Relaxed structures: amorphous Si36B35Y29 oxide

A learned potential made each cell by melting and quenching, and DFT then relaxed it at 0 K.

A cell of the glass, with its volume free (B13O62Si13Y11), relaxed in r2SCAN+rVV10:
99
Lattice="10.8359 0 0 0 10.8359 0 0 0 10.8359" pbc="T T T"
B 3.585 0.094 0.107
O 8.878 4.946 0.086
O 9.245 7.604 0.152
Y 6.975 0.089 0.448
O 0.437 8.721 0.427
B 9.915 8.751 0.378
O 2.815 9.777 0.414
O 4.827 0.013 0.534
O 1.048 3.479 0.502
Si 4.352 5.554 0.467
Si 8.213 6.406 0.483
O 9.238 9.958 0.533
Si 1.398 5.041 0.619
O 4.692 7.171 0.643
O 6.516 8.818 0.776
O 0.084 0.9 0.886
B 9.704 0.394 1.008
O 5.521 4.643 1.062
O 2.925 5.328 1.173
O 8.667 1.203 1.44
Y 9.849 3.302 1.591
O 0.363 5.518 1.77
O 7.716 6.373 1.973
O 4.994 2.304 2.09
Si 5.892 3.674 2.317
Y 4.53 8.861 2.278
O 7.48 3.321 2.39
O 6.274 0.007 2.683
O 2.452 8.161 2.994
Si 5.107 1.048 3.129
O 3.806 0 3.231
B 2.457 0.388 3.413
O 8.897 10.218 3.371
O 2.331 1.737 3.452
B 1.415 8.913 3.496
O 1.471 10.323 3.526
O 9.928 2.528 3.621
Y 7.928 1.408 3.706
O 5.534 4.464 3.683
Y 1.171 6.136 3.766
B 8.519 9.129 3.833
Y 7.238 5.975 4.014
O 5.165 7.626 3.975
O 0.309 8.28 4.003
O 1.952 4.196 4.307
O 5.701 1.693 4.48
O 9.679 5.611 4.517
O 8.172 8.088 4.469
Si 1.952 2.685 4.728
B 10.201 2.015 4.882
O 0.633 2.004 5.364
O 9.151 1.4 5.532
O 3.164 6.537 5.535
Si 4.69 7.153 5.462
O 7.686 4.29 5.617
Y 5.476 3.509 5.777
Si 9.241 4.851 5.917
O 5.778 6.012 5.862
O 3.065 2.349 5.96
Y 9.991 7.807 5.956
O 0.915 6.53 6.067
B 2.167 6.444 6.533
O 4.711 8.312 6.602
O 10.068 3.74 6.673
O 2.039 0.347 6.882
O 8.951 6.129 6.914
B 2.533 1.612 7.045
O 6.663 2.061 7.015
O 0.001 9.387 7.03
O 6.082 10.375 7.308
O 7.224 7.994 7.5
Y 8.821 2.262 7.647
Si 5.878 8.825 7.622
Si 0.703 10.625 7.69
O 5.139 4.298 7.813
Y 6.968 5.856 7.815
O 2.453 6.21 7.85
Si 6.113 0.969 8.068
O 10.598 1.039 8.114
O 2.463 2.23 8.282
O 4.591 1.207 8.517
O 7.994 4.163 8.803
B 4.531 4.282 9.006
B 2.009 6.56 9.098
B 3.648 1.977 9.224
O 5.338 8.54 9.186
O 1.227 10.253 9.236
O 7.207 0.917 9.27
O 2.239 7.848 9.515
O 4.049 3.242 9.734
O 4.444 5.513 9.681
Y 0.84 1.851 9.914
B 8.803 4.015 9.853
O 1.375 5.675 9.936
O 9.578 2.9 10.012
O 6.992 6.642 10.178
O 3.009 1.172 10.329
Si 1.663 9.122 10.302
Si 5.898 7.838 10.523

A cell of the glass, with its volume free (B13O64Si14Y11), relaxed in r2SCAN+rVV10:
102
Lattice="10.6959 0 0 0 10.6959 0 0 0 10.6959" pbc="T T T"
O 3.273 5.982 0.263
O 9.13 6.115 0.258
B 4.625 9.19 0.436
Y 1.951 0.098 0.739
O 7.877 1.876 0.65
Si 0.478 2.96 0.677
O 1.347 4.431 0.677
B 8.82 7.237 0.946
O 9.73 8.296 0.94
Y 8.34 4.052 1.029
O 4.147 10.372 0.956
O 5.167 2.436 1.148
O 6.376 5.133 1.177
O 4.934 8.144 1.252
Si 2.528 5.167 1.535
O 1.883 2.173 1.562
O 3.91 4.285 1.713
O 7.68 7.41 1.701
B 7.381 1.442 1.83
O 6.693 0.282 1.869
B 10.55 8.576 1.965
O 0.68 9.659 2.02
O 10.179 2.842 2.073
B 4.41 3.055 2.052
Si 6.836 6.151 2.331
O 2.231 6.498 2.419
B 4.973 7.943 2.635
O 7.435 2.439 2.87
Y 4.858 0.197 3.101
O 5.506 6.75 3.078
O 10.616 7.71 3.065
O 2.643 0.495 3.217
Si 2.318 2.193 3.159
O 1.978 4.003 3.225
O 7.899 5.322 3.227
O 4.012 2.467 3.256
Si 10.129 2.266 3.621
Si 1.317 7.078 3.645
O 4.595 8.806 3.608
O 9.568 0.752 3.804
B 6.727 2.283 4.053
O 0.997 1.937 4.162
B 1.63 4.593 4.434
Y 0.935 10.136 4.385
O 6.43 1.047 4.492
O 0.907 5.753 4.478
O 2.098 8.189 4.49
O 9.743 3.456 4.628
O 6.331 3.445 4.718
Y 8.234 4.865 5.362
O 7.092 8.757 5.38
Y 8.213 10.629 5.409
O 2.022 3.982 5.567
O 6.445 6.463 5.664
Y 4.44 7.499 5.732
B 7.339 7.488 5.679
O 10.017 9.23 5.755
O 8.679 7.01 6.015
Si 5.488 3.508 6.161
O 4.298 4.567 6.272
O 1.375 0.362 6.387
O 8.979 1.792 6.405
O 5.069 2.01 6.562
Y 0.459 2.6 6.629
Si 9.809 7.982 6.746
O 2.718 6.353 6.832
O 0.39 7.051 7.048
O 6.744 3.996 7.077
Si 2.715 4.51 7.138
O 2.231 8.673 7.305
O 5.138 8.614 7.432
O 2.776 2.728 7.501
B 1.76 7.288 7.463
Si 2.091 10.27 7.615
B 8.89 1.301 7.738
O 9.089 4.407 7.716
O 8.453 10.592 7.681
O 3.591 0.211 7.759
Si 4.03 1.763 7.81
O 1.133 4.444 7.794
O 10.262 1.454 8.317
Si 7.788 3.626 8.309
O 9.231 8.251 8.27
O 7.873 2.011 8.54
O 3.49 4.794 8.729
B 4.893 8.339 8.702
O 1.777 6.938 8.979
Si 8.72 9.635 9.009
O 4.574 7.043 9.08
O 1.401 10.602 9.074
O 4.833 2.114 9.182
Y 10.502 5.448 9.15
B 0.072 0.681 9.395
Si 3.2 6.267 9.384
O 7.161 4.183 9.672
O 4.786 9.271 9.761
O 7.376 9.574 9.835
O 9.872 10.385 9.862
Y 6.343 0.717 10.224
Y 5.084 4.186 10.335
O 10.032 3.662 10.377
O 0.574 1.526 10.508

A cell of the glass, with its volume free (B13O62Si13Y11), relaxed in r2SCAN+rVV10:
99
Lattice="10.6694 0 0 0 10.6694 0 0 0 10.6694" pbc="T T T"
O 5.589 6.19 0.014
O 2.299 3.619 0.199
O 7.945 6.032 0.159
O 5.388 10.547 0.178
B 10.291 0.952 0.414
Y 3.842 1.293 0.413
O 9.893 10.27 0.373
B 4.325 5.958 0.472
O 2.033 10.596 0.497
O 6.672 8.153 0.684
B 6.777 6.788 0.831
O 2.031 7.825 0.989
Y 7.542 10.134 1.113
O 10.054 1.752 1.408
O 6.918 3.436 1.433
Y 1.61 5.61 1.37
Si 1.985 9.344 1.562
O 3.909 5.717 1.721
B 6.176 2.302 1.758
O 4.823 2.518 1.871
O 6.801 1.189 2.181
O 6.683 6.228 2.184
O 10.379 4.768 2.485
O 0.678 9.403 2.528
O 3.287 9.746 2.514
Y 5.341 4.485 2.912
Y 8.626 2.17 3.011
O 8.884 10.454 2.997
B 9.272 5.261 3.252
B 0.52 3.936 3.35
O 1.746 4.542 3.513
O 9.348 6.603 3.548
B 6.588 6.766 3.466
O 6.571 8.123 3.613
Si 10.219 9.832 3.591
O 8.371 4.398 3.693
O 3.476 1.387 3.931
O 0.047 2.842 3.884
Si 3.56 10.43 3.951
O 5.881 2.843 4.42
O 5.107 10.185 4.352
O 6.314 5.857 4.452
O 9.945 8.605 4.614
O 0.265 0.23 4.653
O 3.727 3.844 4.66
B 9.614 7.313 4.705
B 2.483 4.551 4.843
Si 4.397 2.363 4.865
Si 5.731 8.78 4.852
O 2.448 9.95 5.034
O 8.365 2.17 5.206
O 2.727 5.895 5.196
O 4.406 7.912 5.171
B 1.352 10.609 5.508
Y 7.321 4.044 5.696
O 1.621 3.806 5.848
Y 10.301 2.138 5.925
O 9.574 6.744 5.94
O 6.804 8.999 6.02
Si 3.5 6.964 6.141
O 4.413 1.702 6.347
O 1.223 0.472 6.737
O 9.266 4.304 6.703
O 4.632 6.22 7.085
O 2.415 7.677 7.056
Si 9.747 5.756 7.189
Si 1.45 4.156 7.407
B 6.526 9.153 7.378
O 0.678 5.575 7.635
B 5.891 6.423 7.598
O 5.226 9.989 7.622
Si 4.924 0.946 7.695
O 6.668 5.302 7.796
O 9.068 1.479 7.929
O 6.399 1.634 8.029
O 0.5 2.954 7.975
O 6.259 7.749 8.009
O 2.819 4.178 8.216
O 7.534 9.843 8.179
O 9.121 6.474 8.491
Si 7.7 0.745 8.58
O 3.734 1.14 8.79
Y 1.832 10.61 8.804
Si 9.933 2.468 8.976
Y 1.757 7.32 9.057
O 0.307 9.041 9.224
O 3.1 8.927 9.325
O 9.032 3.606 9.579
Y 5.147 8.777 9.744
Si 3.329 4.134 9.753
O 0.168 1.412 9.851
O 4.795 3.523 9.903
Y 6.945 4.174 9.858
O 7.857 0.967 10.14
O 3.343 5.829 10.102
Si 9.292 6.626 10.101
B 10.065 9.188 10.208
O 0.114 6.131 10.483
O 9.174 8.204 10.53

A cell of the glass, with its volume free (B13O64Si14Y11), relaxed in r2SCAN+rVV10:
102
Lattice="11.0294 0 0 0 11.0294 0 0 0 11.0294" pbc="T T T"
O 9.126 4.91 0.016
O 4.56 3.493 0.07
Si 1.862 6.711 0.093
O 3.103 9.86 0.093
O 2.837 5.4 0.324
O 4.561 1.21 0.418
O 7.401 2.332 0.366
O 0.654 3.333 0.68
O 10.721 9.116 0.922
B 4.315 2.434 0.953
O 6.057 6.321 1.046
O 9.646 1.478 1.175
O 1.196 0.667 1.264
Y 5.448 10.353 1.407
Si 9.068 5.357 1.54
O 1.933 7.463 1.534
Si 8.034 1.595 1.622
O 8.608 6.957 1.785
O 7.554 0.12 2.02
O 6.778 8.672 1.977
Si 10.956 1.148 2.104
Y 1.648 9.622 2.057
O 3.856 2.557 2.228
Si 0.591 3.888 2.172
Si 6.967 7.066 2.155
Y 8.921 9.387 2.188
O 7.778 4.739 2.319
O 10.42 4.994 2.361
O 3.439 10.897 2.709
O 0.232 2.455 3.049
O 8.023 2.483 3.005
O 10.509 10.97 3.102
B 7.337 3.762 3.156
Si 4.012 1.27 3.282
O 1.69 4.388 3.287
O 4.372 7.241 3.418
Y 2.398 6.514 3.484
O 5.553 0.952 3.581
O 6.684 6.776 3.712
O 1.449 8.645 3.942
O 6.433 3.817 4.103
B 5.465 7.27 4.183
O 9.228 8.976 4.394
O 3.285 1.895 4.651
O 9.579 6.687 5.006
Y 6.881 1.908 5.08
Y 1.093 2.927 5.116
B 8.86 7.86 5.114
B 1.525 8.248 5.268
Y 10.082 10.904 5.344
O 9.923 2.257 5.419
O 5.463 7.806 5.447
O 1.85 6.977 5.517
O 10.391 4.509 5.602
O 1.045 0.753 5.731
B 9.477 3.471 5.813
B 10.19 5.921 5.984
O 7.821 7.97 5.992
Si 3.812 1.558 6.21
O 1.248 9.248 6.232
O 8.097 0.364 6.304
O 8.19 3.667 6.323
B 6.514 7.828 6.307
O 3.405 0.003 6.493
O 5.33 1.812 6.523
Si 1.829 10.693 6.671
O 2.829 2.723 6.957
O 10.57 6.306 7.163
O 6.203 7.693 7.643
O 10.168 0.109 7.694
Si 8.525 0.293 7.879
Si 7.886 4.238 7.887
O 7.756 5.904 7.91
O 1.499 10.906 8.244
B 3.185 2.902 8.324
B 6.981 6.918 8.417
O 6.57 3.63 8.514
O 9.346 4.054 8.548
O 7.829 10.036 8.598
B 0.161 0.409 8.713
O 8.253 1.502 8.898
O 3.04 4.114 8.948
O 3.706 1.833 8.974
O 0.411 1.772 9.127
Y 9.954 6.22 9.205
O 10.056 8.312 9.328
Y 6.07 1.877 9.677
O 4.861 5.79 9.791
O 7.029 7.174 9.781
B 7.559 10.146 9.955
O 10.969 10.732 9.982
O 2.621 7.749 10.085
Y 2.192 0.78 10.304
Y 9.817 2.819 10.253
Si 3.793 4.684 10.288
Si 10.164 9.399 10.44
O 6.394 10.668 10.396
O 0.493 6.192 10.596
Si 5.67 6.9 10.63
B 3.484 8.643 10.635
O 4.823 8.298 10.865
O 8.578 9.815 10.857

A cell of the glass, with its volume free (B13O62Si13Y11), relaxed in r2SCAN+rVV10:
99
Lattice="11.102 0 0 0 11.102 0 0 0 11.102" pbc="T T T"
B 5.733 4.576 0.124
O 2.595 8.978 0.31
O 3.686 1.031 0.502
O 6.138 10.458 0.736
B 0.642 1.23 0.767
O 10.413 1.442 1.021
Si 9.069 6.003 1.255
O 9.952 7.36 1.333
O 5.73 4.169 1.415
B 2.981 1.59 1.506
O 1.605 1.876 1.532
O 7.563 6.34 1.753
Si 2.594 8.743 1.923
O 1.168 7.927 2.122
Y 5.487 0.832 2.152
O 9.752 4.811 2.212
O 7.542 1.705 2.287
O 1.133 4.645 2.305
B 10.972 4.264 2.619
O 3.641 7.777 2.632
O 3.604 1.901 2.675
O 2.468 10.219 2.682
O 0.056 10.384 2.869
Y 9.569 1.042 3.001
Si 5.339 4.358 2.984
O 3.771 4.516 3.214
B 1.313 10.767 3.157
Si 7.205 6.731 3.297
O 8.631 10.058 3.288
B 7.296 2.475 3.401
Y 2.334 6.219 3.386
Y 10.283 8.326 3.369
O 6.666 8.232 3.473
O 6 2.972 3.6
O 10.842 3.267 3.6
O 6.112 5.596 3.713
Y 2.057 3.017 3.806
O 6.031 10.785 3.798
O 1.395 0.83 3.974
Si 7.177 9.705 3.962
O 8.611 6.579 4.089
O 0.224 6.43 4.209
O 8.303 2.621 4.283
Y 9.256 4.542 4.862
O 2.25 4.671 5.298
B 1.308 0.506 5.356
O 7.581 9.605 5.553
O 1.258 10.332 5.664
Si 0.113 6.76 5.802
O 10.62 8.239 5.847
O 1.273 1.657 6.117
O 1.642 6.641 6.439
O 7.295 4.625 6.485
B 1.947 5.263 6.46
O 10.42 5.521 6.479
O 7.502 7.183 6.629
O 9.138 3.246 6.868
Si 7.533 8.767 6.88
B 7.837 3.448 7.115
Si 7.227 5.89 7.54
Y 0.355 9.582 7.488
O 1.826 4.571 7.666
O 6.173 9.077 7.709
O 10.745 0.481 7.761
Si 1.202 1.434 7.823
O 8.825 9.154 7.811
O 7.019 2.811 8.012
O 2.693 2.343 8.058
B 2.839 3.655 8.107
O 1.96 0.022 8.255
O 5.807 6.075 8.278
Y 10.419 4.33 8.441
O 3.91 8.976 8.518
B 5.18 9.482 8.49
O 3.991 4.215 8.598
O 8.441 5.617 8.582
B 2.964 7.983 8.803
O 0.393 2.482 8.867
O 1.687 8.393 8.945
O 3.345 6.711 9.044
Si 4.534 5.622 9.159
O 5.334 10.545 9.366
O 10.521 6.488 9.478
Si 8.867 9.064 9.451
Si 7.345 2.793 9.621
O 8.943 2.813 9.736
Y 10.1 0.939 9.776
B 9.084 6.353 9.751
O 10.382 9.475 9.845
O 8.365 7.638 9.949
O 8.013 10.385 9.924
Y 2.947 10.731 10.08
O 6.707 1.457 10.296
O 6.566 4.013 10.312
Si 6.554 10.96 10.417
O 0.985 0.423 10.841
O 4.841 5.51 10.755
O 8.955 5.445 10.868
Y 0.488 7.892 10.886

A cell of the glass, with its volume free (B14O64Si14Y10), relaxed in r2SCAN+rVV10:
102
Lattice="10.9011 0 0 0 10.9011 0 0 0 10.9011" pbc="T T T"
O 7.853 1.94 0.216
O 2.854 10.512 0.234
Si 1.255 5.382 0.337
O 8.722 7.385 0.283
O 0.841 7.005 0.425
O 10.673 4.664 0.541
O 7.21 5.236 0.583
O 4.479 6.444 0.562
O 5.201 0.268 0.899
Si 2.084 0.852 1.002
B 8.428 0.903 0.974
O 2.358 4.778 1.344
O 7.731 10.645 1.289
O 9.66 1.053 1.445
O 5.288 3.983 1.363
B 6.584 4.395 1.429
O 2.994 1.988 1.644
Y 9.139 5.844 1.72
B 4.746 6.827 1.799
O 6.043 7.341 2.008
Si 6.275 0.074 2.052
O 1.46 10.884 2.369
O 7.437 3.991 2.521
O 6.439 1.511 2.712
Y 3.551 3.656 2.799
O 8.35 8.24 2.801
Y 9.699 9.999 2.772
O 10.672 6.559 2.937
O 3.921 6.672 2.902
O 6.019 9.71 3.009
Si 6.791 8.289 3.141
O 3.096 8.899 3.064
B 3.013 7.563 3.406
Si 2.567 10.365 3.469
Si 6.865 2.813 3.552
O 3.76 0.557 3.879
O 8.286 10.852 4.108
O 5.494 3.373 4.194
O 2.045 7.098 4.224
Si 0.415 7.257 4.197
O 0.019 8.852 4.31
O 8.172 2.367 4.428
B 8.803 1.134 4.469
O 10.214 1.034 4.625
O 6.478 7.625 4.565
O 0.713 2.97 4.748
O 2.837 3.995 4.984
O 2.13 10.55 5.081
B 3.244 0.612 5.205
B 0.198 1.857 5.343
B 1.591 3.77 5.487
O 10.897 6.409 5.516
O 8.296 6.2 5.993
Si 6.908 7.042 5.985
O 3.601 1.371 6.212
Y 4.728 3.312 6.249
Y 0.199 9.999 6.289
O 5.744 6.02 6.415
O 0.627 1.343 6.506
O 1.179 4.252 6.714
Si 9.775 6.387 6.663
O 6.796 3.4 6.769
O 9.559 4.014 6.779
O 8.752 1.596 6.995
O 7.059 8.293 7.039
O 1.394 8.252 7.066
O 9.647 7.953 7.185
Si 8.276 3.109 7.262
O 9.049 10.273 7.419
B 10.769 4.203 7.591
Si 8.408 8.848 7.741
O 3.911 4.744 7.763
Si 4.861 6.097 7.784
Y 1.989 6.176 7.76
O 3.849 7.306 7.777
O 10.556 5.699 7.945
B 8.873 0.695 8.127
B 1.586 8.909 8.241
O 1.453 10.245 8.24
Y 1.383 1.484 8.575
O 0.145 3.388 8.681
O 7.511 0.641 8.827
O 9.931 0.958 9.046
O 8.152 3.202 8.973
O 5.739 5.851 9.114
O 4.517 0.395 9.296
O 3.34 2.484 9.298
O 8.197 8.592 9.338
B 4.457 1.747 9.397
O 1.708 8.089 9.391
Si 7.197 2.005 9.591
O 5.639 2.499 9.631
O 2.017 5.25 9.796
O 10.472 8.681 10.155
Y 4.096 4.523 10.294
B 0.732 7.925 10.333
B 9.19 8.218 10.263
O 5.078 8.939 10.418
Y 10.076 2.639 10.511
Y 6.422 7.289 10.55
Si 4.411 10.342 10.632
O 1.032 1.479 10.857
